Relaxed structures: Pnma BaBr2(100) on Ia-3 Lu2O3(110)

3 cells of BaBr2(100) on 2 of Lu2O3(110), with [001] along [001]; the film is strained by +3.2% and −2.3% in the plane and −0.2% along its normal. The learned potential PET-MAD placed the film on the substrate, for up to three pairs of terminations. DFT then relaxed up to 6 Å on each side of the interface, with the rest of the substrate held and the rest of the film rigid, and the same atoms of each slab alone.

The interface (30 Ba, 60 Br, 80 Lu and 120 O atoms), relaxed in r2SCAN+rVV10:
290
Lattice="5.9118 8.3605 0 -11.8235 8.3605 0 0 0 53.76" pbc="T T F"
O -3.636 7.742 7.379
O 5.231 7.742 7.379
O -6.857 9.109 7.377
O 2.011 9.109 7.377
Lu 1.667 4.94 7.45
O -5.064 4.956 7.455
O -0.438 5.33 7.545
O -8.02 13.316 7.455
Lu -1.288 13.3 7.45
O -3.394 13.69 7.545
Lu -7.609 11.172 7.643
Lu 1.258 11.172 7.643
O 1.951 2.932 7.719
Lu -1.708 7.018 7.663
O -1.005 11.293 7.719
Lu -4.664 15.379 7.663
O -2.59 3.157 7.77
Lu -4.771 9.493 7.823
Lu 4.097 9.493 7.823
O -5.546 11.518 7.77
Lu -4.627 6.384 8.956
Lu 4.241 6.384 8.956
O -9.61 8.266 8.987
O -0.742 8.266 8.987
O -6.918 6.172 9.117
O 1.949 6.173 9.117
Lu -1.437 4.136 9.208
Lu -4.393 12.496 9.208
O -0.464 2.188 9.272
Lu -7.423 8.334 9.291
Lu 1.444 8.334 9.291
O -3.42 10.548 9.272
O -2.495 6.112 9.386
O -5.451 14.472 9.386
O -5.255 8.445 9.648
O 3.612 8.445 9.648
Lu -10.188 10.306 9.589
Lu -1.321 10.306 9.589
O -7.92 10.463 9.633
O 0.948 10.463 9.633
Lu -1.287 7.152 10.95
Lu -4.243 15.513 10.95
O -2.499 3.146 10.998
O -4.913 5.439 10.97
O -5.455 11.506 10.998
O -7.869 13.799 10.97
O -0.446 5.077 11.091
O -3.402 13.438 11.091
Lu -1.303 1.327 11.161
Lu -7.19 5.506 11.183
Lu 1.678 5.506 11.183
Lu -4.259 9.687 11.161
O 1.973 3.367 11.251
O -8.06 7.6 11.334
O 0.807 7.6 11.334
O -11.003 9.106 11.348
O -2.136 9.106 11.348
O -0.983 11.727 11.251
Lu -4.619 3.291 11.399
Lu -7.575 11.652 11.399
O -5.079 8.356 12.672
O 3.788 8.356 12.672
Lu -1.674 4.319 12.752
O -2.252 6.504 12.757
Lu -4.63 12.679 12.752
O -5.208 14.865 12.757
O -8.164 10.13 12.907
O 0.703 10.13 12.907
Lu 1.478 2.09 12.992
Lu -4.434 6.27 12.992
Lu 4.434 6.27 12.992
Lu -1.478 10.451 12.992
O -0.704 2.41 13.077
O -3.659 10.771 13.077
O -6.615 6.037 13.227
O 2.252 6.037 13.227
Lu -7.194 8.222 13.232
Lu 1.674 8.222 13.232
O -3.788 4.185 13.312
O -6.744 12.545 13.312
Lu -1.282 0.906 14.562
O 2.123 3.41 14.638
O -0.832 4.946 14.646
Lu -4.238 9.267 14.562
O -0.832 11.77 14.638
O -3.788 13.306 14.646
O -10.852 9.18 14.723
O -1.985 9.18 14.723
Lu -1.674 7.038 14.802
Lu -7.586 11.219 14.802
Lu 1.282 11.219 14.802
Lu -4.63 15.399 14.802
O -8.419 7.459 14.881
O 0.449 7.459 14.881
Lu -7.586 5.364 15.042
Lu 1.282 5.364 15.042
O -3.927 7.134 14.958
O 4.941 7.134 14.958
O -6.361 9.409 14.966
O 2.507 9.409 14.966
O -3.659 4.094 16.292
O -6.615 12.454 16.292
O -0.971 2.046 16.377
Lu 1.282 2.229 16.372
O -3.927 10.406 16.377
Lu -1.674 10.589 16.372
O -6.361 6.411 16.527
O 2.507 6.411 16.527
Lu -1.478 4.18 16.612
Lu -7.39 8.361 16.612
Lu 1.478 8.361 16.612
Lu -4.434 12.541 16.612
O -8.419 10.31 16.697
O 0.449 10.31 16.697
O -1.985 6.315 16.847
O -4.941 14.675 16.847
O 0.704 4.267 16.932
Lu -4.238 6.132 16.852
O -2.252 12.627 16.932
Lu -7.194 14.492 16.852
Lu -4.238 2.997 18.182
Lu -7.194 11.357 18.182
O -8.419 7.312 18.258
O 0.449 7.312 18.258
O -6.361 9.262 18.343
O 2.507 9.262 18.343
O -10.852 9.587 18.266
O -1.985 9.587 18.266
Lu -1.282 1.322 18.422
Lu -7.194 5.503 18.422
Lu 1.674 5.503 18.422
Lu -4.238 9.683 18.422
O -3.927 7.541 18.501
O 4.941 7.541 18.501
O -2.123 3.414 18.578
O -5.079 4.951 18.586
O -5.079 11.775 18.578
O -8.035 13.311 18.586
Lu -10.542 7.454 18.662
Lu -1.674 7.454 18.662
O 0.818 4.168 19.889
O -2.136 12.543 19.891
Lu -7.596 8.513 19.998
Lu 1.271 8.503 19.997
O -8.156 10.681 20.001
O 0.707 10.684 20.006
O -2.252 5.949 20.164
Lu -4.419 6.273 20.219
Lu 4.436 6.272 20.213
Lu -10.344 10.442 20.222
Lu -1.474 10.442 20.201
O -5.215 14.316 20.171
O -6.597 6.616 20.273
O 2.265 6.606 20.277
Lu -4.224 12.402 20.431
O -0.722 1.829 20.488
Lu -1.275 4.03 20.452
O -9.722 8.35 20.54
O -3.657 10.213 20.487
O -0.845 8.357 20.556
Lu 1.699 5.119 21.776
Lu -7.151 5.156 21.773
O -4.95 4.999 21.921
O -3.816 7.579 21.924
O 2.102 9.149 21.927
O -6.726 9.181 21.902
O -7.89 13.362 21.916
O 5.03 7.574 21.955
O 2.027 2.972 22.143
O -2.491 3.265 22.142
Lu -1.69 7.008 22.138
Lu -7.575 11.245 22.089
Lu 1.286 11.246 22.072
O -1.018 11.331 22.149
Lu -4.654 15.405 22.117
O -0.431 5.206 22.186
O -5.39 11.638 22.159
O -3.386 13.597 22.182
Lu -1.658 1.188 22.369
Lu -4.611 9.543 22.361
O -6.818 6.412 23.4
O 2.017 6.397 23.398
O -9.535 8.367 23.395
Lu 4.194 6.431 23.538
O -0.774 8.378 23.498
O -0.368 2.252 23.617
Lu -4.647 6.445 23.563
Lu -1.4 4.151 23.71
Lu -4.335 12.597 23.677
O -2.599 5.877 23.818
Lu -7.398 8.396 23.784
Lu 1.415 8.385 23.767
Lu -10.118 10.28 23.915
Lu -1.24 10.335 23.907
O -5.583 14.222 23.857
O -3.448 10.566 23.969
O -7.967 10.572 24.122
O 0.84 10.558 24.062
O -5.231 8.454 24.17
O 3.558 8.377 24.362
Br -1.975 12.838 25.551
Br 1.004 4.439 25.721
Br -2.636 3.223 26.14
Ba -4.404 9.461 26.175
Br -10.876 8.951 26.344
Br -4.293 6.313 26.695
Br -7.394 8.398 26.799
Ba 3.805 8.546 26.787
Br 0.433 8.57 26.884
Br -6.854 13.76 27.083
Ba -1.235 5.756 27.654
Ba -8.805 11.169 27.653
Ba 0.31 11.849 27.658
Ba -3.689 14.568 27.761
Br -2.983 11.307 28.518
Br -2.667 3.514 29.607
Br -6.684 6.068 29.602
Br -10.409 9.03 29.694
Br 1.309 4.887 29.779
Br -2.314 7.714 30.014
Br -6.577 10.748 30.005
Br 3.595 8.084 30.449
Br -0.159 10.883 30.775
Br -4.304 13.81 30.845
Ba -0.42 2.383 31.767
Ba -4.362 5.17 31.767
Ba -8.303 7.957 31.767
Ba 0.565 7.956 31.766
Ba -3.376 10.743 31.766
Ba -7.317 13.53 31.766
Br -1.252 5.386 32.626
Br -5.193 8.173 32.626
Br -9.135 10.96 32.626
Br 2.278 10.382 33.593
Br -1.663 13.169 33.593
Br -5.604 15.956 33.593
Br 2.249 6.144 34.049
Br -1.692 8.931 34.049
Br -5.634 11.718 34.049
Br -0.135 2.779 35.02
Br -4.076 5.566 35.02
Br -8.018 8.353 35.02
Ba -0.966 5.782 35.88
Ba -4.907 8.568 35.88
Ba 3.962 8.568 35.88
Ba -8.848 11.355 35.88
Ba 0.021 11.355 35.88
Ba -3.92 14.142 35.88
Br 0.85 8.353 36.739
Br -3.091 11.14 36.739
Br -7.032 13.927 36.739
Br -2.677 3.357 37.71
Br -6.618 6.144 37.71
Br -10.559 8.931 37.71
Br 1.291 4.807 38.166
Br -2.651 7.594 38.166
Br -6.592 10.38 38.166
Br 3.676 8.173 39.132
Br -0.266 10.96 39.132
Br -4.207 13.746 39.132
Ba -0.42 2.383 39.993
Ba -4.362 5.17 39.993
Ba -8.303 7.957 39.993
Ba 0.565 7.956 39.993
Ba -3.376 10.743 39.993
Ba -7.317 13.53 39.993
Br -1.245 5.397 40.942
Br -5.186 8.183 40.942
Br -9.127 10.97 40.942
Br 2.273 10.371 41.716
Br -1.668 13.158 41.716
Br -5.61 15.944 41.716
Br 2.277 6.198 42.298
Br -1.665 8.985 42.298
Br -5.606 11.772 42.298
Br -0.188 2.71 43.359
Br -4.13 5.497 43.359
Br -8.071 8.284 43.359
Ba 3.912 8.51 43.911
Ba -0.029 11.297 43.911
Ba -3.97 14.083 43.911
Ba -0.811 5.999 44.286
Ba -4.752 8.786 44.286
Ba -8.694 11.573 44.286
Br 1.104 8.717 45.328
Br -2.837 11.504 45.328
Br -6.778 14.291 45.328
Br 1.161 4.611 46.245
Br -2.78 7.397 46.245
Br -6.721 10.184 46.245

The strained slab of Pnma BaBr2(100) alone (30 Ba and 60 Br atoms), relaxed in r2SCAN+rVV10:
90
Lattice="5.9118 8.3605 0 -11.8235 8.3605 0 0 0 34.56" pbc="T T F"
Br -1.784 13.048 6.93
Br 1.605 5.287 7.379
Br -2.82 2.553 7.531
Br -11.329 8.563 7.54
Br -3.954 6.116 7.737
Br -7.591 8.69 7.742
Ba 3.451 7.915 8.626
Ba 0.25 11.729 8.908
Ba -3.703 14.52 8.915
Ba -1.17 5.473 9.031
Ba -9.123 11.102 9.037
Ba -4.898 8.639 9.329
Br 0.375 8.401 9.483
Br -6.884 13.536 9.493
Br -3.096 11.191 9.824
Br -6.608 6.221 10.82
Br -2.719 3.466 11.024
Br -10.503 8.972 11.026
Br 1.232 4.772 11.301
Br -2.65 7.521 11.418
Br -6.7 10.386 11.421
Br 3.58 8.089 11.988
Br -0.284 10.954 12.207
Br -4.253 13.762 12.213
Ba -0.459 2.378 13.152
Ba -4.4 5.165 13.152
Ba -8.341 7.952 13.152
Ba 0.527 7.951 13.151
Ba -3.414 10.738 13.151
Ba -7.355 13.525 13.151
Br -1.291 5.381 14.011
Br -5.232 8.168 14.011
Br -9.173 10.955 14.011
Br 2.24 10.377 14.978
Br -1.701 13.164 14.978
Br -5.643 15.951 14.978
Br 2.21 6.139 15.434
Br -1.731 8.926 15.434
Br -5.672 11.713 15.434
Br -0.173 2.774 16.405
Br -4.115 5.561 16.405
Br -8.056 8.348 16.405
Ba -1.004 5.777 17.265
Ba -4.945 8.563 17.265
Ba 3.924 8.563 17.265
Ba -8.886 11.35 17.265
Ba -0.017 11.35 17.265
Ba -3.958 14.137 17.265
Br 0.812 8.348 18.124
Br -3.13 11.135 18.124
Br -7.071 13.922 18.124
Br -2.715 3.352 19.095
Br -6.656 6.139 19.095
Br -10.598 8.926 19.095
Br 1.252 4.802 19.551
Br -2.689 7.589 19.551
Br -6.63 10.376 19.551
Br 3.637 8.168 20.517
Br -0.304 10.955 20.517
Br -4.245 13.742 20.517
Ba -0.459 2.378 21.378
Ba -4.4 5.165 21.378
Ba -8.341 7.952 21.378
Ba 0.527 7.951 21.378
Ba -3.414 10.738 21.378
Ba -7.355 13.525 21.378
Br -1.283 5.392 22.327
Br -5.224 8.178 22.327
Br -9.165 10.965 22.327
Br 2.235 10.366 23.101
Br -1.707 13.153 23.101
Br -5.648 15.94 23.101
Br 2.238 6.193 23.683
Br -1.703 8.98 23.683
Br -5.644 11.767 23.683
Br -0.227 2.705 24.744
Br -4.168 5.492 24.744
Br -8.109 8.279 24.744
Ba 3.874 8.505 25.296
Ba -0.067 11.292 25.296
Ba -4.009 14.079 25.296
Ba -0.849 5.994 25.671
Ba -4.791 8.781 25.671
Ba -8.732 11.568 25.671
Br 1.066 8.712 26.714
Br -2.875 11.499 26.714
Br -6.816 14.286 26.714
Br 1.123 4.606 27.63
Br -2.818 7.392 27.63
Br -6.759 10.179 27.63

The interface (30 Ba, 60 Br, 80 Lu and 120 O atoms), relaxed in r2SCAN+rVV10:
290
Lattice="5.9118 8.3605 0 -11.8235 8.3605 0 0 0 51.84" pbc="T T F"
O -3.636 7.742 6.624
O 5.231 7.742 6.624
O -6.857 9.109 6.623
O 2.011 9.109 6.623
Lu 1.667 4.94 6.696
O -5.064 4.956 6.701
O -8.02 13.316 6.701
Lu -1.288 13.3 6.696
O -0.438 5.33 6.791
O -3.394 13.69 6.791
Lu -1.708 7.018 6.909
Lu -7.609 11.172 6.888
Lu 1.258 11.172 6.888
Lu -4.664 15.379 6.909
O 1.951 2.932 6.965
O -2.59 3.157 7.016
O -1.005 11.293 6.965
O -5.546 11.518 7.016
Lu -4.771 9.493 7.068
Lu 4.097 9.493 7.068
Lu -4.627 6.384 8.202
Lu 4.241 6.384 8.202
O -9.61 8.266 8.233
O -0.742 8.266 8.233
O -6.918 6.172 8.363
O 1.949 6.173 8.363
O -0.464 2.188 8.518
Lu -1.437 4.136 8.453
Lu -7.423 8.334 8.536
Lu 1.444 8.334 8.536
O -3.42 10.548 8.518
Lu -4.393 12.496 8.453
O -2.495 6.112 8.631
O -5.451 14.472 8.631
Lu -10.188 10.306 8.834
Lu -1.321 10.306 8.834
O -5.255 8.445 8.893
O 3.612 8.445 8.893
O -7.92 10.463 8.878
O 0.948 10.463 8.878
O -2.499 3.146 10.244
O -4.913 5.439 10.216
Lu -1.287 7.152 10.195
O -5.455 11.506 10.244
O -7.869 13.799 10.216
Lu -4.243 15.513 10.195
O -0.446 5.077 10.337
O -3.402 13.438 10.337
Lu -1.303 1.327 10.407
Lu -7.19 5.506 10.428
Lu 1.678 5.506 10.428
Lu -4.259 9.687 10.407
O 1.973 3.367 10.496
O -0.983 11.727 10.496
Lu -4.619 3.291 10.644
O -8.06 7.6 10.579
O 0.807 7.6 10.579
O -11.003 9.106 10.593
O -2.136 9.106 10.593
Lu -7.575 11.652 10.644
O -5.079 8.356 11.918
O 3.788 8.356 11.918
Lu -1.674 4.319 11.998
O -2.252 6.504 12.003
Lu -4.63 12.679 11.998
O -5.208 14.865 12.003
Lu 1.478 2.09 12.238
Lu -4.434 6.27 12.238
Lu 4.434 6.27 12.238
O -8.164 10.13 12.153
O 0.703 10.13 12.153
Lu -1.478 10.451 12.238
O -0.704 2.41 12.322
O -3.659 10.771 12.322
O -6.615 6.037 12.473
O 2.252 6.037 12.473
Lu -7.194 8.222 12.478
Lu 1.674 8.222 12.478
O -3.788 4.185 12.557
O -6.744 12.545 12.557
Lu -1.282 0.906 13.808
Lu -4.238 9.267 13.808
O 2.123 3.41 13.884
O -0.832 4.946 13.892
O -0.832 11.77 13.884
O -3.788 13.306 13.892
Lu -1.674 7.038 14.048
O -10.852 9.18 13.969
O -1.985 9.18 13.969
Lu -7.586 11.219 14.048
Lu 1.282 11.219 14.048
Lu -4.63 15.399 14.048
O -8.419 7.459 14.127
O 0.449 7.459 14.127
O -3.927 7.134 14.204
O 4.941 7.134 14.204
O -6.361 9.409 14.212
O 2.507 9.409 14.212
Lu -7.586 5.364 14.288
Lu 1.282 5.364 14.288
O -3.659 4.094 15.538
O -6.615 12.454 15.538
O -0.971 2.046 15.623
Lu 1.282 2.229 15.618
O -3.927 10.406 15.623
Lu -1.674 10.589 15.618
O -6.361 6.411 15.773
O 2.507 6.411 15.773
Lu -1.478 4.18 15.858
Lu -7.39 8.361 15.858
Lu 1.478 8.361 15.858
O -8.419 10.31 15.943
O 0.449 10.31 15.943
Lu -4.434 12.541 15.858
Lu -4.238 6.132 16.098
O -1.985 6.315 16.093
Lu -7.194 14.492 16.098
O -4.941 14.675 16.093
O 0.704 4.267 16.178
O -2.252 12.627 16.178
Lu -4.238 2.997 17.428
Lu -7.194 11.357 17.428
O -8.419 7.312 17.504
O 0.449 7.312 17.504
O -10.852 9.587 17.512
O -1.985 9.587 17.512
O -6.361 9.262 17.589
O 2.507 9.262 17.589
Lu -1.282 1.322 17.668
Lu -7.194 5.503 17.668
Lu 1.674 5.503 17.668
O -3.927 7.541 17.747
O 4.941 7.541 17.747
Lu -4.238 9.683 17.668
O -2.123 3.414 17.824
O -5.079 4.951 17.832
O -5.079 11.775 17.824
O -8.035 13.311 17.832
Lu -10.542 7.454 17.908
Lu -1.674 7.454 17.908
O 0.82 4.17 19.122
Lu -7.591 8.498 19.237
Lu 1.276 8.514 19.249
O -8.178 10.67 19.224
O -2.132 12.54 19.16
O 0.719 10.69 19.259
O -2.265 5.952 19.408
O -5.199 14.309 19.406
Lu -7.374 14.633 19.438
Lu -4.441 6.277 19.481
O -6.618 6.592 19.547
O 2.271 6.613 19.515
Lu -10.35 10.433 19.453
Lu -1.469 10.446 19.473
O -0.708 1.851 19.724
Lu -1.272 4.036 19.677
O -3.663 10.211 19.748
Lu -4.22 12.395 19.702
O -9.712 8.349 19.789
O -0.845 8.36 19.785
Lu 1.717 5.129 20.999
Lu -7.174 5.111 21.068
O 5.045 7.585 21.12
O -6.709 9.155 21.127
O -7.896 13.352 21.12
O -4.952 5.003 21.19
O -3.83 7.602 21.193
O 2.133 9.155 21.162
Lu -1.701 7.029 21.345
Lu -7.576 11.238 21.268
O 1.947 2.968 21.396
O -2.436 3.271 21.41
O -0.411 5.222 21.399
Lu 1.296 11.234 21.353
O -0.95 11.306 21.427
O -5.442 11.639 21.397
Lu -4.651 15.395 21.369
O -3.418 13.571 21.486
Lu -1.653 1.187 21.601
Lu -4.586 9.569 21.666
O 2.029 6.328 22.678
Lu 4.198 6.455 22.719
O -0.696 8.321 22.701
O -9.611 8.408 22.675
O -6.862 6.342 22.753
Lu -4.66 6.446 22.832
Lu -1.345 4.242 22.914
O -2.591 5.859 22.977
Lu -7.425 8.389 22.986
Lu -4.477 12.553 22.976
O -0.455 2.193 23.15
Lu 1.474 8.336 23.06
O -3.342 10.71 23.062
O -5.614 14.319 23.102
Lu -1.218 10.224 23.204
Lu -10.056 10.338 23.182
O -7.964 10.588 23.23
O 3.662 8.424 23.407
O 0.906 10.513 23.363
O -5.279 8.465 23.518
Br 0.659 4.173 25.212
Ba -1.496 1.244 25.417
Br -4.15 5.82 25.623
Br -8.272 8.717 25.736
Br -5.623 12.187 25.7
Br 1.695 7.829 25.906
Ba -4.96 8.954 25.928
Br -1.746 9.575 25.971
Ba -1.017 6.461 27.16
Ba -8.707 11.696 27.238
Ba 0.309 11.719 27.301
Ba -4.034 14.618 27.354
Br -2.455 3.466 27.699
Br -11.037 9.313 27.758
Br -6.836 6.291 27.898
Br -7.109 14.123 28.76
Br -3.305 11.59 28.855
Br 0.513 8.768 29.052
Br 0.824 4.622 29.243
Br -3.294 7.175 29.346
Br -7.33 9.94 29.46
Br 4.192 9.515 30.41
Br 0.303 12.294 30.395
Br -3.719 15.126 30.419
Ba -2.553 4.167 31.202
Ba -6.495 6.954 31.202
Ba 2.372 6.954 31.202
Ba -10.436 9.741 31.202
Ba -1.569 9.741 31.202
Ba -5.51 12.527 31.202
Br -0.736 6.737 32.062
Br -4.678 9.524 32.062
Br -8.619 12.31 32.062
Br 1.642 10.104 33.029
Br -2.299 12.89 33.029
Br -6.24 15.677 33.029
Br -0.284 3.183 33.485
Br -4.225 5.97 33.485
Br -8.166 8.757 33.485
Br 2.094 6.553 34.456
Br -1.847 9.339 34.456
Br -5.789 12.126 34.456
Ba -1.014 6.335 35.315
Ba -4.955 9.122 35.315
Ba 3.913 9.12 35.316
Ba -8.896 11.909 35.315
Ba -0.028 11.907 35.316
Ba -3.969 14.694 35.316
Br -2.833 3.766 36.175
Br -6.774 6.553 36.175
Br -10.715 9.339 36.175
Br 0.702 8.757 37.146
Br -3.239 11.543 37.146
Br -7.18 14.33 37.146
Br 0.658 4.532 37.602
Br -3.284 7.319 37.602
Br -7.225 10.106 37.602
Br 4.191 9.522 38.568
Br 0.25 12.309 38.568
Br -3.692 15.096 38.568
Ba -2.553 4.167 39.428
Ba -6.495 6.954 39.428
Ba 2.372 6.954 39.429
Ba -10.436 9.741 39.428
Ba -1.569 9.741 39.429
Ba -5.51 12.527 39.429
Br -0.753 6.714 40.236
Br -4.694 9.501 40.236
Br -8.636 12.287 40.236
Br 1.664 10.135 41.292
Br -2.277 12.922 41.292
Br -6.218 15.709 41.292
Br -0.284 3.196 41.836
Br -4.226 5.983 41.836
Br -8.167 8.77 41.836
Br 2.003 6.428 42.654
Br -1.938 9.215 42.654
Br -5.879 12.002 42.654
Ba -1.069 6.265 43.397
Ba -5.01 9.052 43.397
Ba -8.952 11.839 43.397
Ba 3.838 9.033 43.77
Ba -0.103 11.82 43.77
Ba -4.045 14.607 43.77
Br -2.794 3.843 44.77
Br -6.735 6.63 44.77
Br -10.676 9.417 44.77
Br 0.803 8.922 45.097
Br -3.138 11.709 45.097
Br -7.079 14.496 45.097

The strained slab of Pnma BaBr2(100) alone (30 Ba and 60 Br atoms), relaxed in r2SCAN+rVV10:
90
Lattice="5.9118 8.3605 0 -11.8235 8.3605 0 0 0 33.6" pbc="T T F"
Br -0.152 3.368 7.026
Br -4.1 6.152 7.029
Br -8.047 8.944 7.024
Br 2.155 6.641 7.353
Br -1.787 9.428 7.354
Br -5.727 12.214 7.352
Ba -1.072 6.261 8.346
Ba -5.014 9.05 8.347
Ba -8.954 11.836 8.348
Ba 3.866 9.058 8.714
Ba -0.073 11.85 8.711
Ba -4.017 14.635 8.711
Br -2.911 3.653 9.453
Br -6.857 6.442 9.454
Br -10.795 9.228 9.453
Br 0.715 8.777 10.277
Br -3.229 11.565 10.277
Br -7.169 14.352 10.277
Br 0.697 4.573 10.818
Br -3.246 7.359 10.818
Br -7.187 10.146 10.82
Br 4.191 9.518 11.871
Br 0.249 12.305 11.87
Br -3.692 15.092 11.869
Ba -2.536 4.184 12.681
Ba -6.477 6.971 12.681
Ba 2.39 6.971 12.681
Ba -10.418 9.758 12.681
Ba -1.552 9.758 12.681
Ba -5.493 12.544 12.681
Br -0.719 6.754 13.541
Br -4.66 9.541 13.541
Br -8.602 12.328 13.541
Br 1.659 10.121 14.508
Br -2.282 12.908 14.508
Br -6.223 15.694 14.508
Br -0.267 3.201 14.963
Br -4.208 5.987 14.963
Br -8.149 8.774 14.963
Br 2.111 6.57 15.934
Br -1.83 9.357 15.934
Br -5.771 12.143 15.934
Ba -0.996 6.352 16.794
Ba -4.938 9.139 16.794
Ba 3.931 9.138 16.794
Ba -8.879 11.926 16.794
Ba -0.011 11.925 16.794
Ba -3.952 14.711 16.794
Br -2.816 3.783 17.653
Br -6.757 6.57 17.653
Br -10.698 9.357 17.653
Br 0.719 8.774 18.625
Br -3.222 11.561 18.625
Br -7.163 14.347 18.625
Br 0.675 4.55 19.081
Br -3.266 7.337 19.081
Br -7.207 10.123 19.081
Br 4.208 9.54 20.046
Br 0.267 12.327 20.046
Br -3.674 15.113 20.046
Ba -2.536 4.184 20.907
Ba -6.477 6.971 20.907
Ba 2.39 6.971 20.907
Ba -10.418 9.758 20.907
Ba -1.552 9.758 20.907
Ba -5.493 12.544 20.907
Br -0.736 6.731 21.715
Br -4.677 9.518 21.715
Br -8.618 12.305 21.715
Br 1.681 10.152 22.77
Br -2.26 12.939 22.77
Br -6.201 15.726 22.77
Br -0.267 3.213 23.314
Br -4.208 6 23.314
Br -8.15 8.787 23.314
Br 2.02 6.445 24.132
Br -1.921 9.232 24.132
Br -5.862 12.019 24.132
Ba -1.052 6.282 24.876
Ba -4.993 9.069 24.876
Ba -8.934 11.856 24.876
Ba 3.855 9.05 25.248
Ba -0.086 11.837 25.248
Ba -4.027 14.624 25.248
Br -2.777 3.86 26.249
Br -6.718 6.647 26.249
Br -10.659 9.434 26.249
Br 0.821 8.939 26.576
Br -3.121 11.726 26.576
Br -7.062 14.513 26.576
